Relaxed crystal structures

Hf2V2O9 (Cmce), relaxed in r2SCAN+U:
{"group": "Cmce", "cell": {"a": 6.769, "b": 8.982, "c": 12.318}, "sites": [["Hf", "8f", 0, 0.2043, 0.0505], ["V", "8f", 0, 0.3969, 0.847], ["O", "4a", 0, 0, 0], ["O", "16g", 0.1864, 0.3039, 0.917], ["O", "8f", 0, 0.4221, 0.1227], ["O", "8f", 0, 0.1314, 0.2124]]}

HfV3O9 (Cmc21), relaxed in r2SCAN+U:
{"group": "Cmc2_1", "cell": {"a": 6.648, "b": 8.657, "c": 12.48}, "sites": [["Hf", "4a", 0, 0.9424, 0.0505], ["V", "4a", 0, 0.5559, 0.9189], ["V", "4a", 0, 0.1494, 0.8496], ["V", "4a", 0, 0.3436, 0.1476], ["O", "4a", 0, 0.7148, 0.9976], ["O", "8b", 0.1911, 0.0459, 0.9137], ["O", "8b", 0.1997, 0.4301, 0.0901], ["O", "4a", 0, 0.1547, 0.1175], ["O", "4a", 0, 0.3378, 0.8896], ["O", "4a", 0, 0.8626, 0.2163], ["O", "4a", 0, 0.6352, 0.785]]}

Hf4V2O13 (Ima2), relaxed in r2SCAN+U:
{"group": "Ima2", "cell": {"a": 32.806, "b": 4.692, "c": 5.808}, "sites": [["V", "4a", 0, 0, 0], ["Hf", "8c", 0.0788, -0.0009, 0.6227], ["Hf", "8c", 0.1613, 0.9928, -0.0599], ["V", "4b", 0.25, 1.0286, 0.5523], ["O", "8c", 0.0232, 0.2426, 0.1738], ["O", "8c", 0.101, 0.2881, 0.4064], ["O", "8c", 0.1759, 0.2406, 0.1891], ["O", "4b", 0.25, 0.2986, 0.3433], ["O", "8c", 0.0448, 0.7044, 0.4136], ["O", "8c", 0.1269, 0.7397, 0.1765], ["O", "8c", 0.2107, 0.8046, 0.5076]]}

Hf2V2O9 (C2/m), relaxed in r2SCAN+U:
{"group": "C2/m", "cell": {"a": 8.99, "b": 6.762, "c": 6.514, "beta": 108.95}, "sites": [["Hf", "4i", 0.2278, 0, 0.1], ["V", "4i", 0.3251, 0, 0.6936], ["O", "2a", 0, 0, 0], ["O", "8j", 0.2649, 0.1865, 0.8339], ["O", "4i", 0.4801, 0, 0.2448], ["O", "4i", 0.2313, 0, 0.4246]]}

Hf2V2O9 (Cmce), relaxed in r2SCAN+U:
{"group": "Cmce", "cell": {"a": 6.766, "b": 8.987, "c": 24.637}, "sites": [["Hf", "8f", 0, 0.087, 0.1502], ["Hf", "8f", 0, 0.6785, 0.1], ["V", "8f", 0, 0.4854, 0.2016], ["V", "8f", 0, 0.2796, 0.0485], ["O", "8f", 0, 0.8827, 0.125], ["O", "16g", 0.1864, 0.5784, 0.1666], ["O", "16g", 0.1865, 0.1865, 0.0836], ["O", "8f", 0, 0.3045, 0.1864], ["O", "8f", 0, 0.46, 0.0638], ["O", "8f", 0, 0.0138, 0.2312], ["O", "8f", 0, 0.7512, 0.0188]]}

Hf3V4O16 (I-42d), relaxed in r2SCAN+U:
{"group": "I-42d", "cell": {"a": 9.691, "c": 12.158}, "sites": [["Hf", "4a", 0, 0, 0], ["Hf", "8d", 0.252, 0.25, 0.125], ["V", "8c", 0, 0, 0.2516], ["V", "8d", 0.7509, 0.25, 0.125], ["O", "16e", 0.0924, 0.0965, 0.1564], ["O", "16e", 0.1021, 0.8939, 0.3242], ["O", "16e", 0.8446, 0.1429, 0.0362], ["O", "16e", 0.6566, 0.3266, 0.028]]}

Hf3V4O16 (C2), no spin, relaxed in r2SCAN+U:
{"group": "C2", "cell": {"a": 6.917, "b": 10.611, "c": 6.917, "beta": 90.35}, "sites": [["Hf", "2a", 0, 0, 0], ["Hf", "4c", 0.2442, 0.2508, 0.7459], ["V", "2a", 0, 0.4996, 0], ["V", "2b", 0, 0.0001, 0.5], ["V", "4c", 0.2402, 0.7488, 0.7522], ["O", "4c", 0.2248, 0.5783, 0.057], ["O", "4c", 0.9516, 0.408, 0.1905], ["O", "4c", 0.188, 0.0931, 0.5515], ["O", "4c", 0.9409, 0.9226, 0.7232], ["O", "4c", 0.4597, 0.6713, 0.8093], ["O", "4c", 0.0284, 0.6717, 0.7252], ["O", "4c", 0.1899, 0.8301, 0.9683], ["O", "4c", 0.2698, 0.8262, 0.5396]]}

Hf3V4O16 (P-1), relaxed in r2SCAN+U:
{"group": "P-1", "cell": {"a": 6.364, "b": 6.999, "c": 12.634, "alpha": 90.14, "beta": 115.17, "gamma": 90.78}, "sites": [["Hf", "2i", 0.2521, 0.6257, 0.0029], ["Hf", "2i", 0.7486, 0.1213, 0.2525], ["Hf", "2i", 0.251, 0.6268, 0.4986], ["V", "2i", 0.2525, 0.1305, 0.5108], ["V", "2i", 0.7436, 0.6293, 0.7529], ["V", "2i", 0.241, 0.1281, -0.0064], ["V", "2i", 0.7535, 0.6251, 0.2564], ["O", "2i", 0.5285, 0.1798, 0.5485], ["O", "2i", 0.1084, 0.0995, 0.3635], ["O", "2i", 0.1234, 0.3543, 0.5189], ["O", "2i", 0.2196, 0.8962, 0.5634], ["O", "2i", 0.5364, 0.1926, 0.0667], ["O", "2i", 0.1705, 0.0793, 0.8532], ["O", "2i", 0.0959, 0.3441, -0.0017], ["O", "2i", 0.2172, 0.912, 0.0492], ["O", "2i", 0.0463, 0.6859, 0.8231], ["O", "2i", 0.6027, 0.5603, 0.6037], ["O", "2i", 0.609, 0.8218, 0.7712], ["O", "2i", 0.6914, 0.44, 0.8211], ["O", "2i", 0.0432, 0.6532, 0.3173], ["O", "2i", 0.6225, 0.5719, 0.1047], ["O", "2i", 0.6597, 0.8387, 0.2893], ["O", "2i", 0.7346, 0.4026, 0.3183]]}

Hf3V4O16 (P-1), no spin, relaxed in r2SCAN+U:
{"group": "P-1", "cell": {"a": 5.746, "b": 9.177, "c": 11.211, "alpha": 92.62, "beta": 102.19, "gamma": 95.62}, "sites": [["Hf", "2i", 0.9154, 0.1861, 0.4744], ["Hf", "2i", 0.6627, 0.6856, 0.7234], ["Hf", "2i", 0.4055, 0.1971, 0.9663], ["V", "2i", 0.5272, 0.9389, 0.3417], ["V", "2i", 0.2778, 0.4409, 0.5892], ["V", "2i", 0.0406, 0.9369, 0.8477], ["V", "2i", 0.783, 0.4365, 0.0949], ["O", "2i", 0.5179, 0.8633, 0.202], ["O", "2i", 0.3137, 0.8633, 0.4091], ["O", "2i", 0.8122, 0.9376, 0.4351], ["O", "2i", 0.5288, 0.1271, 0.3382], ["O", "2i", 0.2583, 0.3392, 0.4509], ["O", "2i", 0.0651, 0.3338, 0.6347], ["O", "2i", 0.547, 0.4565, 0.6848], ["O", "2i", 0.2385, 0.6257, 0.584], ["O", "2i", 0.9845, 0.8547, 0.699], ["O", "2i", 0.7913, 0.8525, 0.8928], ["O", "2i", 0.3142, 0.9242, 0.9401], ["O", "2i", 0.0439, 0.1166, 0.8543], ["O", "2i", 0.7271, 0.3427, 0.9601], ["O", "2i", 0.5503, 0.3417, 0.1483], ["O", "2i", 0.0503, 0.4008, 0.1831], ["O", "2i", 0.7461, 0.6166, 0.0778]]}

Hf3V4O16 (P-1), no spin, relaxed in r2SCAN+U:
{"group": "P-1", "cell": {"a": 6.451, "b": 11.551, "c": 9.478, "alpha": 65.36, "beta": 73.6, "gamma": 52.49}, "sites": [["Hf", "2i", 0.9288, 0.1826, 0.4595], ["Hf", "2i", 0.6477, 0.689, 0.7254], ["Hf", "2i", 0.4114, 0.1918, 0.9538], ["V", "2i", 0.5451, 0.9187, 0.3405], ["V", "2i", 0.2942, 0.4577, 0.5666], ["V", "2i", 0.0332, 0.9241, 0.8503], ["V", "2i", 0.7898, 0.4384, 0.0933], ["O", "2i", 0.8332, 0.8699, 0.3654], ["O", "2i", 0.3185, 0.1081, 0.3554], ["O", "2i", 0.4399, 0.8262, 0.5176], ["O", "2i", 0.5169, 0.9759, 0.1357], ["O", "2i", 0.6431, 0.3614, 0.5449], ["O", "2i", 0.0215, 0.6233, 0.6303], ["O", "2i", 0.3089, 0.2931, 0.7099], ["O", "2i", 0.227, 0.4701, 0.4051], ["O", "2i", 0.3721, 0.8302, 0.8678], ["O", "2i", 0.8143, 0.092, 0.8858], ["O", "2i", 0.9445, 0.8079, 0.9776], ["O", "2i", 0.9643, 0.9859, 0.6495], ["O", "2i", 0.13, 0.3455, 0.0964], ["O", "2i", 0.6128, 0.5961, 0.1477], ["O", "2i", 0.7194, 0.3108, 0.2483], ["O", "2i", 0.7115, 0.4933, 0.9098]]}

Hf3V4O16 (P-1), relaxed in r2SCAN+U:
{"group": "P-1", "cell": {"a": 6.451, "b": 11.551, "c": 9.478, "alpha": 65.36, "beta": 73.6, "gamma": 52.49}, "sites": [["Hf", "2i", 0.9288, 0.1826, 0.4595], ["Hf", "2i", 0.6477, 0.689, 0.7254], ["Hf", "2i", 0.4114, 0.1918, 0.9538], ["V", "2i", 0.5451, 0.9187, 0.3405], ["V", "2i", 0.2942, 0.4577, 0.5666], ["V", "2i", 0.0332, 0.9241, 0.8503], ["V", "2i", 0.7898, 0.4384, 0.0933], ["O", "2i", 0.8332, 0.8699, 0.3654], ["O", "2i", 0.3185, 0.1081, 0.3554], ["O", "2i", 0.4399, 0.8262, 0.5176], ["O", "2i", 0.5169, 0.9759, 0.1357], ["O", "2i", 0.6431, 0.3614, 0.5449], ["O", "2i", 0.0215, 0.6233, 0.6303], ["O", "2i", 0.3089, 0.2931, 0.7099], ["O", "2i", 0.227, 0.4701, 0.4051], ["O", "2i", 0.3721, 0.8302, 0.8678], ["O", "2i", 0.8143, 0.092, 0.8858], ["O", "2i", 0.9445, 0.8079, 0.9776], ["O", "2i", 0.9643, 0.9859, 0.6495], ["O", "2i", 0.13, 0.3455, 0.0964], ["O", "2i", 0.6128, 0.5961, 0.1477], ["O", "2i", 0.7194, 0.3108, 0.2483], ["O", "2i", 0.7115, 0.4933, 0.9098]]}

Hf3V4O16 (P-1), no spin, relaxed in r2SCAN+U:
{"group": "P-1", "cell": {"a": 6.396, "b": 11.745, "c": 9.36, "alpha": 66.17, "beta": 73.33, "gamma": 52.57}, "sites": [["Hf", "2i", 0.9018, 0.1884, 0.4776], ["Hf", "2i", 0.652, 0.6888, 0.7163], ["Hf", "2i", 0.3959, 0.1952, 0.9669], ["V", "2i", 0.5298, 0.9328, 0.3431], ["V", "2i", 0.2656, 0.4491, 0.5866], ["V", "2i", 0.0325, 0.9361, 0.8501], ["V", "2i", 0.7781, 0.4457, 0.1068], ["O", "2i", 0.7116, 0.8432, 0.5079], ["O", "2i", 0.4665, 0.1056, 0.2212], ["O", "2i", 0.6759, 0.8162, 0.2365], ["O", "2i", 0.21, 0.9818, 0.4201], ["O", "2i", 0.3784, 0.3797, 0.7721], ["O", "2i", 0.2462, 0.607, 0.4758], ["O", "2i", 0.4883, 0.3089, 0.4847], ["O", "2i", 0.9444, 0.5042, 0.6434], ["O", "2i", 0.2239, 0.8623, -0.0044], ["O", "2i", 0.972, 0.1026, 0.7155], ["O", "2i", 0.2284, 0.8226, 0.7253], ["O", "2i", 0.7208, 0.9679, 0.9284], ["O", "2i", 0.9799, 0.3264, 0.2743], ["O", "2i", 0.7156, 0.6195, 0.9519], ["O", "2i", 0.9779, 0.3224, 1], ["O", "2i", 0.5009, 0.4557, 0.1641]]}

Hf3V4O16 (P-4m2), no spin, relaxed in r2SCAN+U:
{"group": "P-4m2", "cell": {"a": 6.805, "c": 6.107}, "sites": [["Hf", "1c", 0.5, 0.5, 0.5], ["Hf", "2g", 0, 0.5, 0.2508], ["V", "1d", 0, 0, 0.5], ["V", "1b", 0.5, 0.5, 0], ["V", "2g", 0, 0.5, 0.7629], ["O", "4j", 0.2128, 0, 0.6482], ["O", "4j", 0.3192, 0, 0.0559], ["O", "4k", 0.3114, 0.5, 0.1828], ["O", "4k", 0.2008, 0.5, 0.5769]]}

Hf3V4O16 (P-1), no spin, relaxed in r2SCAN+U:
{"group": "P-1", "cell": {"a": 4.943, "b": 11.71, "c": 9.436, "alpha": 102, "beta": 72.61, "gamma": 87.53}, "sites": [["Hf", "2i", 0.6043, 0.5255, 0.8032], ["Hf", "2i", 0.3458, 0.7836, 0.3194], ["Hf", "2i", 0.1064, 0.027, 0.8111], ["V", "2i", 0.7387, 0.8947, 0.5656], ["V", "2i", 0.4432, 0.1573, 0.0685], ["V", "2i", 0.2413, 0.3777, 0.5491], ["V", "2i", 0.98, 0.6433, 0.0609], ["O", "2i", 0.9447, 0.8994, 0.6843], ["O", "2i", 0.5118, 0.7974, 0.5034], ["O", "2i", 0.9644, 0.9056, 0.3889], ["O", "2i", 0.52, 0.0312, 0.6482], ["O", "2i", 0.6006, 0.1193, 0.1911], ["O", "2i", 0.1787, 0.0677, 0.0278], ["O", "2i", 0.71, 0.1381, 0.8902], ["O", "2i", 0.3013, 0.2959, 0.1348], ["O", "2i", 0.4371, 0.385, 0.6917], ["O", "2i", 0.9954, 0.2794, 0.5223], ["O", "2i", 0.4295, 0.408, 0.3861], ["O", "2i", 0.0118, 0.4987, 0.655], ["O", "2i", 0.2031, 0.6488, 0.1795], ["O", "2i", 0.7431, 0.5386, 0.01], ["O", "2i", 0.2009, 0.6498, 0.8966], ["O", "2i", 0.7677, 0.7792, 0.1562]]}

Hf3V4O16 (P-1), relaxed in r2SCAN+U:
{"group": "P-1", "cell": {"a": 5.855, "b": 5.468, "c": 10.855, "alpha": 80.3, "beta": 88.28, "gamma": 75.67}, "sites": [["Hf", "1a", 0, 0, 0], ["Hf", "2i", 0.7069, 0.6833, 0.5589], ["V", "2i", 0.3146, 0.3843, 0.1125], ["V", "2i", 0.8824, 0.9645, 0.3231], ["O", "1e", 0.5, 0.5, 0], ["O", "1h", 0.5, 0.5, 0.5], ["O", "2i", 0.2655, 0.0996, 0.09], ["O", "2i", 0.07, 0.6215, 0.0845], ["O", "2i", 0.3927, 0.3963, 0.2592], ["O", "2i", 0.8166, 0.0401, 0.1667], ["O", "2i", 0.6309, 0.0156, 0.4142], ["O", "2i", 0.9918, 0.6474, 0.3954], ["O", "2i", 0.9352, 0.8684, 0.6404]]}

Hf3V4O16 (P-1), relaxed in r2SCAN+U:
{"group": "P-1", "cell": {"a": 9.641, "b": 9.823, "c": 6.39, "alpha": 67.35, "beta": 68.82, "gamma": 92.43}, "sites": [["Hf", "2i", 0.3046, 0.1876, 0.7472], ["Hf", "2i", 0.8243, 0.686, 0.7489], ["Hf", "2i", 0.3202, 0.6975, 0.739], ["V", "2i", 0.0531, 0.4256, 0.7608], ["V", "2i", 0.5646, 0.4348, 0.7522], ["V", "2i", 0.0676, 0.954, 0.7041], ["V", "2i", 0.5879, 0.9542, 0.7217], ["O", "2i", 0.1589, 0.4725, 0.9053], ["O", "2i", 0.8863, 0.311, 0.9668], ["O", "2i", 0.1718, 0.3324, 0.595], ["O", "2i", 0.0093, 0.5916, 0.6158], ["O", "2i", 0.6626, 0.4757, 0.9149], ["O", "2i", 0.3818, 0.3247, 0.8969], ["O", "2i", 0.6741, 0.3686, 0.5643], ["O", "2i", 0.5322, 0.6131, 0.5974], ["O", "2i", 0.1408, 1.0004, 0.8757], ["O", "2i", 0.894, 0.8195, 0.9069], ["O", "2i", 0.2255, 0.8747, 0.5724], ["O", "2i", 0.0114, 0.112, 0.5497], ["O", "2i", 0.6466, 0.9595, 0.9292], ["O", "2i", 0.4233, 0.8166, 0.873], ["O", "2i", 0.7017, 0.8378, 0.594], ["O", "2i", 0.5039, 0.1182, 0.5999]]}
